Relaxed structures from a DFT study of an O vacancy holding one H in amorphous Ga-Zn oxide (Ga:Zn = 1:5)

They can include metastable forms and reference structures, such as a clean host or a free molecule. Learned potentials proposed many of the starting structures, and made any amorphous part.

A periodic cell (Ga12HO77Zn60, charge +1), relaxed in HSE06:
150
Lattice="12.428 0 0 0 12.428 0 0 0 12.428" pbc="T T T"
O 5.716 7.653 0.129
Zn 2.846 1.836 0.206
O 3.132 3.784 0.48
Zn 5.872 5.664 0.543
O 6.227 3.554 0.645
Zn 2.65 11.492 0.566
O 9.772 3.49 0.651
O 0.67 11.743 0.732
Zn 6.837 11.95 0.736
Zn 7.484 7.835 0.822
Zn 9.431 5.395 1.136
O 10.89 9.172 1.119
Zn 0.177 9.927 1.122
Zn 8.03 2.644 1.154
Ga 9.267 9.961 1.205
O 8.79 11.7 1.169
O 12.336 5.048 1.42
Zn 1.761 4.662 1.486
O 3.706 10.04 1.539
O 7.704 5.999 1.571
O 2.144 6.916 1.632
O 2.796 0.723 1.776
Zn 4.674 3.64 1.877
Zn 11.218 3.489 2.006
Zn 0.849 0.534 2.251
Zn 0.351 6.889 2.314
O 8.051 9.085 2.266
O 6.029 12.242 2.447
O 5.114 5.449 2.455
Zn 2.652 8.731 2.477
O 12.136 2.039 2.88
O 0.875 9.351 2.883
Zn 4.857 10.707 2.904
Zn 4.312 0.832 3.007
O 8.108 2.071 2.959
Zn 3.404 6.057 3.057
Zn 7.989 0.11 3.259
O 10.053 4.585 3.267
O 2.291 4.415 3.369
Zn 6.892 5.563 3.376
O 4.73 2.651 3.562
O 11.76 6.975 3.803
O 3.459 7.753 3.947
Ga 7.556 8.959 3.957
O 0.415 12.085 4.016
Zn 11.065 0.688 4.116
Zn 0.852 3.127 4.078
Zn 6.53 2.383 4.213
Zn 9.079 3.213 4.239
O 5.934 9.806 4.234
O 9.6 11.789 4.164
O 6.96 7.226 4.423
Ga 0.41 10.277 4.375
O 3.954 11.916 4.399
Ga 11.033 5.484 4.52
Zn 3.385 3.438 4.764
O 7.338 4.127 4.831
Zn 5.178 8.044 4.793
O 2.087 1.928 5.041
Zn 2.168 12.396 4.998
O 6.952 0.684 5.08
O 10.145 1.95 5.334
O 12.26 4.303 5.307
Zn 5.739 11.608 5.275
O 8.64 9.106 5.414
O 11.372 9.809 5.36
Zn 11.674 7.926 5.505
Zn 2.491 8.066 5.609
O 1.818 9.952 5.619
Ga 9.695 10.607 5.607
O 10.29 6.509 5.933
Zn 8.444 7.161 5.878
Zn 8.561 0.998 6.184
O 2.86 4.277 6.441
O 0.942 7.235 6.352
Zn 1.172 5.231 6.521
O 4.26 7.788 6.499
Zn 11.379 2.936 6.551
Zn 7.217 4.303 6.799
O 8.784 11.611 6.94
Zn 2.043 1.836 6.982
O 5.693 10.787 7.002
O 1.266 12.3 7.04
O 7.315 6.367 7.201
O 10.01 4.04 7.391
Zn 5.24 6.406 7.379
Ga 1.775 10.579 7.353
O 7.818 2.404 7.552
Zn 4.824 9.203 7.736
O 0.446 2.549 7.836
Zn 10.662 5.774 7.795
O 5.498 4.579 7.881
Zn 3.811 3.684 8.021
Zn 4.498 12.142 7.978
O 3.664 1.523 8.119
Zn 7.307 10.854 8.065
O 10.795 10.245 8.169
O 0.188 5.622 8.317
Zn 0.71 7.451 8.329
O 3.396 10.524 8.266
Zn 12.347 0.736 8.442
O 10.414 1.258 8.399
Ga 9.394 2.789 8.552
O 1.161 9.304 8.676
Zn 9.804 11.873 8.7
Zn 6.625 1.571 8.795
O 9.502 6.867 8.903
Ga 7.497 7.299 8.854
O 5.559 7.75 8.887
Zn 9.872 8.761 8.991
O 7.903 9.161 9
O 6.053 12.26 9.183
Zn 0.674 3.893 9.31
Ga 12.071 10.137 9.494
O 2.701 3.77 9.666
Zn 6.104 4.754 9.809
O 0.132 11.827 9.835
Zn 3.016 1.696 9.966
O 6.302 2.913 10.043
Zn 2.784 9.867 10.041
O 9.258 3.574 10.207
O 7.339 6.134 10.299
O 11.419 8.662 10.319
O 8.801 11.573 10.281
Zn 9.211 5.583 10.46
Zn 5.052 7.301 10.705
Zn 7.731 10.072 10.826
O 11.993 3.825 10.863
Zn 5.044 11.988 10.87
O 3.463 8.408 11.094
O 1.623 1.561 11.215
Ga 3.034 4.722 11.222
O 4.733 5.397 11.158
O 3.313 11.232 11.237
Ga 10.521 2.926 11.412
O 1.617 5.881 11.415
Zn 0.149 0.384 11.536
O 4.482 1.381 11.517
O 10.807 1.179 11.746
Ga 6.049 2.315 11.709
Zn 9.175 0.204 11.82
Zn 12.182 5.423 11.875
Zn 10.506 8.146 11.908
O 6.142 10.678 11.861
O 10.335 6.193 11.993
Zn 2.045 7.614 12.14
O 8.661 8.934 12.106
O 7.445 1.234 12.291
H 1.001 8.912 12.386
Zn 4.725 9.379 12.4
